Relaxed surfaces of LaScP2N4O2 (C2/c)

Miller indices refer to the conventional cell with roughly a = 10.0 Å, b = 9.1 Å, c = 5.4 Å, beta = 104.7°. A slab's termination, or an adsorbate's site, needn't be the most stable one. Unless it was free, the lattice is the bulk crystal's, which may come from another functional.

A (010) slab (6 La, 24 N, 12 O, 12 P and 6 Sc atoms), relaxed in r2SCAN:
60
Lattice="5.3484 0 0 2.5033 9.6896 0 0 0 29.0921" pbc="T T F"
O 1.878 3.413 7.818
O 3.299 6.277 7.818
La 5.263 4.845 8.314
P 2.197 2.706 9.149
P 2.981 6.984 9.149
N 2.273 1.14 9.19
N 2.904 8.55 9.19
Sc 4.011 0 9.306
N 3.68 3.368 9.678
N 6.846 6.321 9.678
N 0.96 3.365 10.137
N 4.218 6.325 10.137
Sc 1.337 0 10.705
P 4.883 2.751 10.694
P 5.643 6.939 10.694
N 4.868 1.162 10.779
N 5.658 8.528 10.779
La 2.589 4.845 11.572
O 4.609 3.475 12.06
O 5.917 6.215 12.06
O 1.962 1.383 12.424
O 3.216 8.307 12.424
La 4.011 0 12.913
N 1.739 3.711 13.721
N 3.439 5.979 13.721
P 1.724 2.125 13.782
Sc 5.263 4.845 13.752
P 3.454 7.564 13.782
N 5.646 1.506 14.366
N 4.88 8.183 14.366
N 2.972 1.506 14.727
N 2.206 8.183 14.727
P 4.398 2.125 15.31
Sc 2.589 4.845 15.341
P 6.128 7.564 15.31
N 4.413 3.711 15.372
N 6.113 5.979 15.372
La 1.337 0 16.179
O 4.636 1.383 16.668
O 5.89 8.307 16.668
O 1.934 3.475 17.033
O 3.243 6.215 17.033
La 5.263 4.845 17.52
N 2.194 1.162 18.313
N 2.983 8.528 18.313
Sc 4.011 0 18.387
P 2.209 2.751 18.398
P 2.969 6.939 18.398
N 3.634 3.365 18.955
N 6.892 6.325 18.955
N 1.006 3.368 19.415
N 4.172 6.321 19.415
Sc 1.337 0 19.786
N 4.947 1.14 19.903
P 4.871 2.706 19.943
P 5.655 6.984 19.943
N 5.579 8.55 19.903
La 2.589 4.845 20.778
O 4.552 3.413 21.274
O 5.973 6.277 21.274

A (22-1) slab (8 La, 32 N, 16 O, 16 P and 8 Sc atoms), relaxed in r2SCAN:
80
Lattice="6.7969 0 0 -1.3989 11.484 0 0 0 27.1076" pbc="T T F"
O 0.742 2.952 7.933
N 4.23 4.334 8.021
N 2.582 1.152 8.368
N -0.375 5.942 8.443
La 1.977 5.091 8.537
N 4.766 8.576 8.737
O 2.188 7.654 8.769
O 2.999 10.986 8.777
P 1.487 11.15 8.759
Sc -0.062 7.803 8.949
P 1.329 2.058 9.025
La 4.797 2.301 8.994
P 5.101 5.24 9.008
N 0.464 10.057 9.098
Sc 5.074 10.52 9.29
P 3.589 7.812 9.485
N 0.228 1.097 9.652
N 4.031 6.265 9.83
N 2.192 3.062 10.023
O 5.518 4.223 10.213
O -0.041 7.332 10.989
N 3.173 8.542 10.964
N 1.477 5.3 11.312
N 5.255 10.232 11.325
P 1.879 3.686 11.516
N 5.006 1.452 11.624
O 2.522 0.457 11.775
Sc 0.269 0.84 11.774
La 0.825 9.451 11.828
P 4.036 9.482 12.031
P 0.395 6.267 12.083
Sc 5.498 3.486 12.211
O 3.274 3.805 12.228
N 0.775 2.841 12.288
La 3.601 6.293 12.344
P 3.924 0.661 12.463
N 2.967 10.532 12.742
N 5.995 5.519 12.783
N 1.236 7.287 13.134
O 4.455 8.508 13.189
O 0.372 0.05 13.919
N 3.591 1.271 13.973
N 5.628 3.038 14.325
N 0.461 9.509 14.366
P 0.903 7.896 14.644
La 1.226 2.264 14.764
N 4.052 5.716 14.819
O 1.554 4.753 14.88
Sc 6.126 5.072 14.897
P 4.432 2.29 15.025
P -0.608 10.559 15.076
Sc 4.558 7.717 15.333
O 2.305 8.1 15.333
La 2.603 10.59 15.28
N -0.179 7.106 15.483
P 2.948 4.872 15.592
N 3.35 3.258 15.796
N 4.97 9.81 15.783
N 1.654 0.016 16.143
O 4.868 1.225 16.118
O 6.106 4.334 16.894
N 2.635 5.496 17.084
N 0.796 2.292 17.277
N 4.599 7.46 17.456
P 1.238 0.746 17.622
Sc 5.152 9.522 17.817
N 2.964 9.985 18.01
P -0.274 3.317 18.099
La 0.03 6.256 18.114
P 3.498 6.5 18.083
Sc 4.889 0.754 18.158
O 2.639 0.904 18.338
P 1.941 8.892 18.349
O 0.429 9.055 18.331
N -1.338 11.466 18.371
La 2.85 3.466 18.57
N 5.202 2.616 18.664
N 2.245 7.406 18.74
N 0.597 4.224 19.087
O 4.085 5.606 19.174
